Relaxed structures: Fm-3m BaO(100) on Pm-3m Ca3PN(110)

6 cells of BaO(100) on 3 of Ca3PN(110), with [011] along [1-11]; the film is strained by +4.3% and −1.7% in the plane and −0.7% along its normal. The learned potential PET-MAD placed the film on the substrate, for up to three pairs of terminations. DFT then relaxed up to 6 Å on each side of the interface, with the rest of the substrate held and the rest of the film rigid, and the same atoms of each slab alone.

The interface (42 Ba, 63 Ca, 21 N, 42 O and 21 P atoms), relaxed in r2SCAN+rVV10:
189
Lattice="4.6974 6.6432 0 -9.3948 6.6432 0 0 0 53.76" pbc="T T F"
Ca -7.052 5.434 6.592
Ca -2.354 5.434 6.592
Ca 2.343 5.434 6.592
Ca -0.003 3.083 7.627
Ca -4.7 9.726 7.627
Ca -0.003 9.726 7.627
N -2.353 3.471 7.653
N 2.345 3.471 7.653
N -2.353 10.114 7.653
P -4.705 6.525 7.938
P -0.007 6.525 7.938
P -4.705 13.168 7.938
Ca -7.046 8.063 9.115
Ca -2.349 8.063 9.115
Ca 2.348 8.064 9.115
Ca -2.349 4.696 9.619
Ca 2.348 4.696 9.619
Ca -2.349 11.339 9.619
Ca 0 0.044 11.019
N -7.048 6.624 11.008
N -2.351 6.624 11.008
N 2.346 6.624 11.008
Ca -4.698 6.687 11.019
Ca 0 6.687 11.019
P -0.007 3.273 11.082
P -4.704 9.916 11.082
P -0.007 9.916 11.082
Ca -2.349 1.661 12.663
Ca -7.046 4.982 12.663
Ca -2.349 4.982 12.663
Ca 2.349 4.982 12.663
Ca -7.046 8.304 12.663
Ca -2.349 8.304 12.663
P 0 0 14.323
Ca -4.697 3.322 14.323
N -2.349 3.322 14.323
Ca 0 3.322 14.323
N 2.349 3.322 14.323
P -4.697 6.643 14.323
P 0 6.643 14.323
Ca -4.697 9.965 14.323
N -2.349 9.965 14.323
Ca -2.349 1.661 15.984
Ca -7.046 4.982 15.984
Ca -2.349 4.982 15.984
Ca 2.349 4.982 15.984
Ca -7.046 8.304 15.984
Ca -2.349 8.304 15.984
Ca 0 0 17.645
P -4.697 3.322 17.645
P 0 3.322 17.645
N -7.046 6.643 17.645
Ca -4.697 6.643 17.645
N -2.349 6.643 17.645
Ca 0 6.643 17.645
N 2.349 6.643 17.645
P -4.697 9.965 17.645
Ca -2.349 1.661 19.306
Ca -7.046 4.982 19.306
Ca -2.349 4.982 19.306
Ca 2.349 4.982 19.306
Ca -7.046 8.304 19.306
Ca -2.349 8.304 19.306
P 0 0 20.967
Ca -4.697 3.322 20.967
N -2.349 3.322 20.967
Ca 0 3.322 20.967
N 2.349 3.322 20.967
P -4.697 6.643 20.967
P 0 6.643 20.967
Ca -4.697 9.965 20.967
N -2.349 9.965 20.967
Ca -2.349 1.661 22.627
Ca -7.046 4.982 22.627
Ca -2.349 4.982 22.627
Ca 2.349 4.982 22.627
Ca -7.046 8.304 22.627
Ca -2.349 8.304 22.627
P 0.086 3.261 24.139
Ca 0.02 6.827 24.191
P -4.806 9.882 24.195
P -0.015 9.933 24.176
Ca -0.031 0.212 24.264
N -2.303 6.604 24.335
N 2.34 6.631 24.308
Ca -4.677 6.496 24.403
N -7.079 6.6 24.357
Ca 2.334 4.752 25.747
Ca -2.891 11.416 25.741
Ca -1.76 4.773 25.785
Ca -6.881 8.269 26.053
Ca 2.26 8.122 26.154
Ca -2.34 8.151 26.177
Ca -4.714 3.647 27.079
P 4.527 6.484 27.392
P -0.045 6.7 27.38
P -4.581 6.8 27.417
N -2.36 3.414 27.68
N -2.263 10.35 27.76
N 2.271 3.289 27.874
Ca -0.033 2.671 28.137
Ca -4.632 9.825 28.188
Ca -6.954 5.953 28.575
Ca 2.114 5.42 28.65
Ca -2.483 5.465 28.709
Ba -2.875 2.091 30.058
Ba -1.784 9.887 30.429
O -0.352 2.39 30.529
O -4.399 9.909 30.559
O -3.269 4.537 30.716
Ba -7.066 9.229 30.718
O -6.875 6.426 30.775
O 2.056 5.408 30.865
Ba -4.18 7.011 30.947
Ba -4.762 12.677 30.898
O -1.675 7.445 31.028
Ba -0.563 5.14 31.069
Ba -3.586 4.303 33.449
Ba -0.434 2.193 33.502
Ba 1.975 5.556 33.55
Ba -6.733 6.468 33.535
Ba -1.17 7.768 33.547
O -7.094 9.377 33.487
Ba -4.373 9.85 33.509
O -1.634 10.418 33.537
O -4.757 12.709 33.527
O -0.787 4.901 33.57
O -4.097 7.183 33.564
O 1.558 8.328 33.573
O -0.438 2.151 36.246
O -3.569 4.366 36.246
Ba -0.829 4.919 36.246
O 1.911 5.473 36.246
O -6.701 6.58 36.246
Ba -3.961 7.134 36.246
O -1.22 7.687 36.246
Ba 1.52 8.241 36.246
Ba -7.092 9.348 36.246
O -4.352 9.902 36.246
Ba -1.612 10.455 36.246
Ba -4.744 12.67 36.246
Ba -0.438 2.151 38.985
Ba -3.569 4.366 38.985
O -0.829 4.919 38.985
Ba 1.911 5.473 38.985
Ba -6.701 6.58 38.985
O -3.961 7.134 38.985
Ba -1.22 7.687 38.985
O 1.52 8.241 38.985
O -7.092 9.348 38.985
Ba -4.352 9.902 38.985
O -1.612 10.455 38.985
O -4.744 12.67 38.985
O -0.438 2.151 41.724
O -3.569 4.366 41.724
Ba -0.829 4.919 41.724
O 1.911 5.473 41.724
O -6.701 6.58 41.724
Ba -3.961 7.134 41.724
O -1.22 7.687 41.724
Ba 1.52 8.241 41.724
Ba -7.092 9.348 41.724
O -4.352 9.902 41.724
Ba -1.612 10.455 41.724
Ba -4.744 12.67 41.724
Ba -0.435 2.155 44.479
Ba -3.567 4.37 44.479
O -0.844 4.916 44.539
Ba 1.914 5.477 44.479
Ba -6.698 6.584 44.479
O -3.976 7.13 44.539
Ba -1.218 7.691 44.479
O 1.505 8.237 44.539
O -7.107 9.345 44.539
Ba -4.349 9.905 44.479
O -1.627 10.452 44.539
O -4.759 12.666 44.539
O -0.441 2.136 47.048
O -3.572 4.35 47.048
O 1.908 5.457 47.048
O -6.704 6.565 47.048
O -1.224 7.672 47.048
O -4.355 9.886 47.048
Ba -0.832 4.918 47.175
Ba -3.963 7.133 47.175
Ba 1.517 8.24 47.175
Ba -7.095 9.347 47.175
Ba -1.614 10.454 47.175
Ba -4.746 12.668 47.175

The strained slab of Fm-3m BaO(100) alone (42 Ba and 42 O atoms), relaxed in r2SCAN+rVV10:
84
Lattice="4.6974 6.6432 0 -9.3948 6.6432 0 0 0 30.24" pbc="T T F"
Ba -0.811 4.965 6.943
Ba -3.939 7.182 6.942
Ba 1.535 8.282 6.943
Ba -7.075 9.393 6.941
Ba -1.591 10.504 6.942
Ba -4.724 12.719 6.942
O -0.463 2.162 7.068
O -3.6 4.38 7.069
O 1.88 5.487 7.068
O -6.733 6.591 7.068
O -1.248 7.698 7.068
O -4.382 9.911 7.069
Ba -0.427 2.199 9.637
Ba -3.559 4.415 9.637
O -0.819 4.966 9.562
Ba 1.922 5.518 9.637
Ba -6.69 6.628 9.637
O -3.951 7.182 9.562
Ba -1.209 7.737 9.638
O 1.529 8.289 9.561
O -7.083 9.397 9.562
Ba -4.342 9.949 9.636
O -1.601 10.503 9.562
O -4.733 12.717 9.562
O -0.427 2.201 12.39
O -3.559 4.416 12.39
Ba -0.818 4.969 12.39
O 1.922 5.523 12.39
O -6.69 6.63 12.39
Ba -3.95 7.184 12.39
O -1.21 7.737 12.39
Ba 1.53 8.291 12.39
Ba -7.082 9.398 12.39
O -4.341 9.952 12.39
Ba -1.601 10.505 12.39
Ba -4.733 12.72 12.39
Ba -0.427 2.201 15.129
Ba -3.559 4.416 15.129
O -0.818 4.969 15.129
Ba 1.922 5.523 15.129
Ba -6.69 6.63 15.129
O -3.95 7.184 15.129
Ba -1.21 7.737 15.129
O 1.53 8.291 15.129
O -7.082 9.398 15.129
Ba -4.341 9.952 15.129
O -1.601 10.505 15.129
O -4.733 12.72 15.129
O -0.427 2.201 17.868
O -3.559 4.416 17.868
Ba -0.818 4.969 17.868
O 1.922 5.523 17.868
O -6.69 6.63 17.868
Ba -3.95 7.184 17.868
O -1.21 7.737 17.868
Ba 1.53 8.291 17.868
Ba -7.082 9.398 17.868
O -4.341 9.952 17.868
Ba -1.601 10.505 17.868
Ba -4.733 12.72 17.868
Ba -0.424 2.205 20.623
Ba -3.556 4.42 20.623
Ba 1.924 5.527 20.623
Ba -6.688 6.634 20.623
Ba -1.207 7.741 20.623
Ba -4.339 9.955 20.623
O -0.834 4.966 20.683
O -3.965 7.18 20.683
O 1.515 8.287 20.683
O -7.097 9.395 20.683
O -1.617 10.502 20.683
O -4.748 12.716 20.683
O -0.43 2.186 23.192
O -3.562 4.4 23.192
O 1.919 5.507 23.192
O -6.694 6.615 23.192
O -1.213 7.722 23.192
O -4.345 9.936 23.192
Ba -0.821 4.968 23.319
Ba -3.953 7.183 23.319
Ba 1.528 8.29 23.319
Ba -7.084 9.397 23.319
Ba -1.604 10.504 23.319
Ba -4.735 12.719 23.319
